Relaxed structures: P6/mmm FeSn(0001) on Fm-3m Al(111)

4 cells of FeSn(0001) on 13 of Al(111), with [2-1-10] along [3-41]; the film is strained by −4.2% and −4.2% in the plane and +4.6% along its normal. The learned potential PET-MAD placed the film on the substrate, for up to three pairs of terminations. DFT then relaxed up to 6 Å on each side of the interface, with the rest of the substrate held and the rest of the film rigid, and the same atoms of each slab alone.

The interface (78 Al, 36 Fe and 36 Sn atoms), relaxed in r2SCAN+rVV10:
150
Lattice="-2.8127 9.7434 0 -7.0317 -7.3076 0 0 0 40.32" pbc="T T F"
Al -7.033 -4.069 7.382
Al -4.221 -4.069 7.382
Al -8.44 -1.633 7.382
Al -5.627 -1.633 7.382
Al -2.814 -1.633 7.382
Al -7.033 0.803 7.382
Al -4.221 0.803 7.382
Al -1.408 0.803 7.382
Al -8.44 3.239 7.382
Al -5.627 3.239 7.382
Al -2.814 3.239 7.382
Al -4.221 5.675 7.382
Al -2.814 8.111 7.382
Al -7.03 -5.688 9.7
Al -5.624 -3.252 9.7
Al -7.03 -0.816 9.7
Al -4.217 -0.816 9.7
Al -1.405 -0.816 9.7
Al -8.436 1.62 9.7
Al -5.624 1.62 9.7
Al -2.811 1.62 9.7
Al -7.03 4.056 9.7
Al -4.217 4.056 9.7
Al -1.405 4.056 9.7
Al -5.624 6.492 9.7
Al -2.811 6.492 9.7
Al -5.625 -4.872 11.997
Al -7.032 -2.436 11.997
Al -4.219 -2.436 11.997
Al -8.438 0 11.997
Al -5.625 0 11.997
Al -2.813 0 11.997
Al 0 0 11.997
Al -7.032 2.436 11.997
Al -4.219 2.436 11.997
Al -1.406 2.436 11.997
Al -5.625 4.872 11.997
Al -2.813 4.872 11.997
Al -4.219 7.308 11.997
Al -7.032 -4.06 14.293
Al -4.219 -4.06 14.293
Al -8.438 -1.624 14.293
Al -5.625 -1.624 14.293
Al -2.813 -1.624 14.293
Al -7.032 0.812 14.293
Al -4.219 0.812 14.293
Al -1.406 0.812 14.293
Al -8.438 3.248 14.293
Al -5.625 3.248 14.293
Al -2.813 3.248 14.293
Al -4.219 5.684 14.293
Al -2.813 8.12 14.293
Al -7.05 -5.664 16.609
Al -5.638 -3.25 16.58
Al -7.02 -0.799 16.617
Al -4.168 -0.799 16.598
Al -1.386 -0.769 16.576
Al -8.435 1.586 16.572
Al -5.587 1.602 16.634
Al -2.819 1.687 16.63
Al -7.065 4.012 16.593
Al -4.283 4.04 16.642
Al -1.448 4.114 16.599
Al -5.641 6.484 16.619
Al -2.873 6.509 16.575
Al -5.75 -4.839 18.878
Al -4.203 -2.538 18.87
Al -6.966 -2.346 18.87
Al -8.527 -0.094 18.861
Al -5.34 -0.099 18.915
Al -2.581 0.224 18.9
Al -6.992 2.124 18.899
Al -9.736 2.44 18.867
Al -1.476 2.767 18.915
Al -5.883 4.683 18.913
Al -3.135 4.995 18.901
Al -4.295 7.437 18.858
Al -4.237 2.452 19.585
Fe -5.34 -1.796 20.948
Fe -1.111 -0.628 20.942
Fe -8.46 1.275 20.942
Fe -3.138 6.685 20.937
Fe -4.544 -4.222 20.959
Fe -7.039 -3.698 20.957
Fe -6.586 3.16 21.048
Fe -3.681 0.063 21.051
Fe -6.032 0.757 21.066
Fe -1.877 1.73 21.059
Fe -2.447 4.129 21.059
Fe -4.793 4.837 21.069
Sn -6.34 -6.083 21.535
Sn -2.83 -2.421 21.518
Sn -7.755 -1.212 21.524
Sn -4.234 2.443 22.341
Sn -5.637 -3.235 23.333
Sn -2.83 8.124 23.329
Sn -4.995 -0.425 23.38
Sn -2.126 0.347 23.378
Sn -7.106 1.667 23.379
Sn -1.366 3.221 23.38
Sn -6.342 4.536 23.38
Sn -3.474 5.317 23.382
Sn -6.344 -6.082 25.654
Fe -4.587 -4.255 25.654
Fe -7.048 -3.646 25.654
Sn -2.828 -2.428 25.654
Fe -5.29 -1.819 25.654
Sn -7.751 -1.21 25.654
Fe -1.071 -0.601 25.654
Fe -3.532 0.008 25.654
Fe -5.993 0.617 25.654
Fe -8.454 1.226 25.654
Fe -1.774 1.835 25.654
Sn -4.235 2.444 25.654
Fe -6.696 3.053 25.654
Fe -2.477 4.271 25.654
Fe -4.938 4.88 25.654
Fe -3.18 6.707 25.654
Sn -5.641 -3.24 27.997
Sn -4.938 -0.398 27.997
Sn -2.125 0.414 27.997
Sn -7.048 1.632 27.997
Sn -1.422 3.256 27.997
Sn -6.344 4.474 27.997
Sn -3.532 5.286 27.997
Sn -2.829 8.128 27.997
Sn -6.344 -6.082 30.339
Fe -4.587 -4.255 30.339
Fe -7.048 -3.646 30.339
Sn -2.828 -2.428 30.339
Fe -5.29 -1.819 30.339
Sn -7.751 -1.21 30.339
Fe -1.071 -0.601 30.339
Fe -3.532 0.008 30.339
Fe -5.993 0.617 30.339
Fe -8.454 1.226 30.339
Fe -1.774 1.835 30.339
Sn -4.235 2.444 30.339
Fe -6.696 3.053 30.339
Fe -2.477 4.271 30.339
Fe -4.938 4.88 30.339
Fe -3.18 6.707 30.339
Sn -5.641 -3.24 32.681
Sn -4.938 -0.398 32.681
Sn -2.125 0.414 32.681
Sn -7.048 1.632 32.681
Sn -1.422 3.256 32.681
Sn -6.344 4.474 32.681
Sn -3.532 5.286 32.681
Sn -2.829 8.128 32.681

The strained slab of P6/mmm FeSn(0001) alone (36 Fe and 36 Sn atoms), relaxed in r2SCAN+rVV10:
72
Lattice="-2.8127 9.7434 0 -7.0317 -7.3076 0 0 0 25.6" pbc="T T F"
Sn -6.336 -6.093 6.414
Sn -2.82 -2.439 6.414
Sn -7.742 -1.221 6.414
Sn -4.226 2.433 6.414
Fe -5.28 -1.828 7.038
Fe -1.765 1.826 7.038
Fe -6.687 3.044 7.038
Fe -3.171 6.698 7.038
Fe -4.577 -4.267 7.065
Fe -7.04 -3.658 7.065
Fe -1.061 -0.614 7.065
Fe -3.524 -0.004 7.065
Fe -5.983 0.604 7.065
Fe -8.446 1.214 7.065
Fe -2.467 4.258 7.065
Fe -4.93 4.868 7.065
Sn -5.632 -3.251 9.32
Sn -4.93 -0.41 9.318
Sn -2.117 0.403 9.32
Sn -7.039 1.621 9.32
Sn -1.414 3.244 9.318
Sn -6.336 4.462 9.318
Sn -3.523 5.275 9.32
Sn -2.82 8.116 9.318
Sn -6.336 -6.093 11.629
Fe -4.578 -4.266 11.629
Fe -7.039 -3.657 11.629
Sn -2.82 -2.439 11.629
Fe -5.281 -1.83 11.629
Sn -7.742 -1.222 11.629
Fe -1.062 -0.613 11.629
Fe -3.523 -0.004 11.629
Fe -5.984 0.605 11.629
Fe -8.445 1.214 11.629
Fe -1.765 1.823 11.629
Sn -4.226 2.432 11.629
Fe -6.687 3.041 11.629
Fe -2.468 4.259 11.629
Fe -4.929 4.868 11.629
Fe -3.171 6.695 11.629
Sn -5.633 -3.252 13.971
Sn -4.929 -0.41 13.971
Sn -2.117 0.402 13.971
Sn -7.039 1.62 13.971
Sn -1.414 3.244 13.971
Sn -6.336 4.462 13.971
Sn -3.523 5.274 13.971
Sn -2.82 8.116 13.971
Sn -6.336 -6.093 16.313
Fe -4.578 -4.266 16.313
Fe -7.039 -3.657 16.313
Sn -2.82 -2.439 16.313
Fe -5.281 -1.83 16.313
Sn -7.742 -1.222 16.313
Fe -1.062 -0.613 16.313
Fe -3.523 -0.004 16.313
Fe -5.984 0.605 16.313
Fe -8.445 1.214 16.313
Fe -1.765 1.823 16.313
Sn -4.226 2.432 16.313
Fe -6.687 3.041 16.313
Fe -2.468 4.259 16.313
Fe -4.929 4.868 16.313
Fe -3.171 6.695 16.313
Sn -5.633 -3.252 18.656
Sn -4.929 -0.41 18.656
Sn -2.117 0.402 18.656
Sn -7.039 1.62 18.656
Sn -1.414 3.244 18.656
Sn -6.336 4.462 18.656
Sn -3.523 5.274 18.656
Sn -2.82 8.116 18.656
